Relaxed structures: In0.3125Ga0.6875As0.75Sb0.25/In0.125Al0.75Ga0.125As0.625Sb0.375 on InP(001)

Each layer is strained to the substrate's lattice, and an alloy is one quasirandom cell.

A superlattice of the two layers (Al18As35Ga17In13Sb13), relaxed in r2SCAN:
96
Lattice="8.3226 0 0 0 8.3226 0 0 0 35.4558" pbc="T T T"
Ga 4.09 4.246 0.647
Ga 4.168 8.21 0.639
Ga 0.083 4.203 0.666
In 8.306 8.267 0.673
As 2.1 4.172 2.087
As 6.108 8.221 2.14
As 2.202 8.293 2.065
Sb 6.231 4.237 2.172
In 2.14 2.038 3.66
In 2.194 6.259 3.659
Ga 6.116 6.353 3.709
In 6.193 1.951 3.757
As 0.029 1.885 5.23
Sb 8.241 6.379 5.197
As 4.237 6.289 5.296
As 4.142 2.045 5.367
In 8.309 4.05 6.64
Ga 4.184 4.18 6.611
Ga 4.166 8.32 6.791
Ga 0.005 0.054 6.869
As 2.102 0.006 8.216
As 6.228 0.02 8.238
Sb 6.141 4.15 8.296
Sb 2.187 4.166 8.266
Ga 2.132 1.968 9.709
Ga 6.198 1.978 9.733
Ga 6.212 6.35 9.714
Ga 2.115 6.363 9.698
As 0.005 2.092 11.022
As 0.015 6.232 11.013
As 4.163 1.998 11.142
As 4.148 6.317 11.137
Ga 4.097 4.145 12.406
Ga 0.064 4.168 12.362
Ga 4.166 0.008 12.61
In 8.295 8.314 12.617
As 2.07 4.118 13.792
Sb 6.251 4.216 13.905
As 2.179 0.041 14.02
As 6.12 8.262 14.111
In 2.164 6.175 15.401
Ga 6.139 6.271 15.521
In 2.071 2.146 15.566
In 6.246 2.055 15.65
As 4.211 6.124 17.022
Sb 8.263 6.251 17.033
As 0.015 2.084 17.237
As 4.14 2.203 17.172
In 4.143 8.285 18.528
Al 0.01 0.039 18.603
Al 8.309 4.134 18.597
Al 4.168 4.205 18.566
As 2.077 4.198 19.954
As 6.237 4.272 19.951
As 6.325 8.225 20.005
As 1.989 8.305 20.044
Al 2.01 2.103 21.313
In 6.31 2.098 21.432
Al 2.057 6.235 21.4
Al 6.261 6.238 21.457
As 0.035 6.235 22.818
As 4.12 6.243 22.803
As 0.15 2.097 22.891
Sb 4.03 2.084 22.966
Al 0.119 4.184 24.216
Ga 0.104 8.309 24.222
Ga 4.049 8.181 24.345
Al 4.036 4.323 24.357
Sb 6.291 4.213 25.738
As 2.02 4.22 25.772
As 2.032 8.276 25.773
Sb 6.278 8.283 25.755
Al 2.047 2.089 27.091
Al 1.951 6.245 27.205
Al 6.261 2.097 27.273
Al 6.404 6.237 27.4
Sb 4.106 2.161 28.738
Sb 4.118 6.179 28.703
Sb 0.046 2.067 28.83
As 0.081 6.248 28.817
Al 0.045 4.283 30.3
Al 0.036 8.192 30.33
Al 4.112 4.192 30.391
In 4.119 8.31 30.434
As 6.263 4.303 31.629
As 2.05 4.193 31.784
As 6.375 8.184 31.784
As 1.933 8.29 31.897
In 6.384 2.132 33.106
Al 1.954 2.104 33.154
Al 2.065 6.215 33.242
Al 6.253 6.188 33.224
As 0.002 6.125 34.594
As 4.155 6.224 34.609
Sb 4.105 2.071 34.65
As 0.096 2.18 34.725
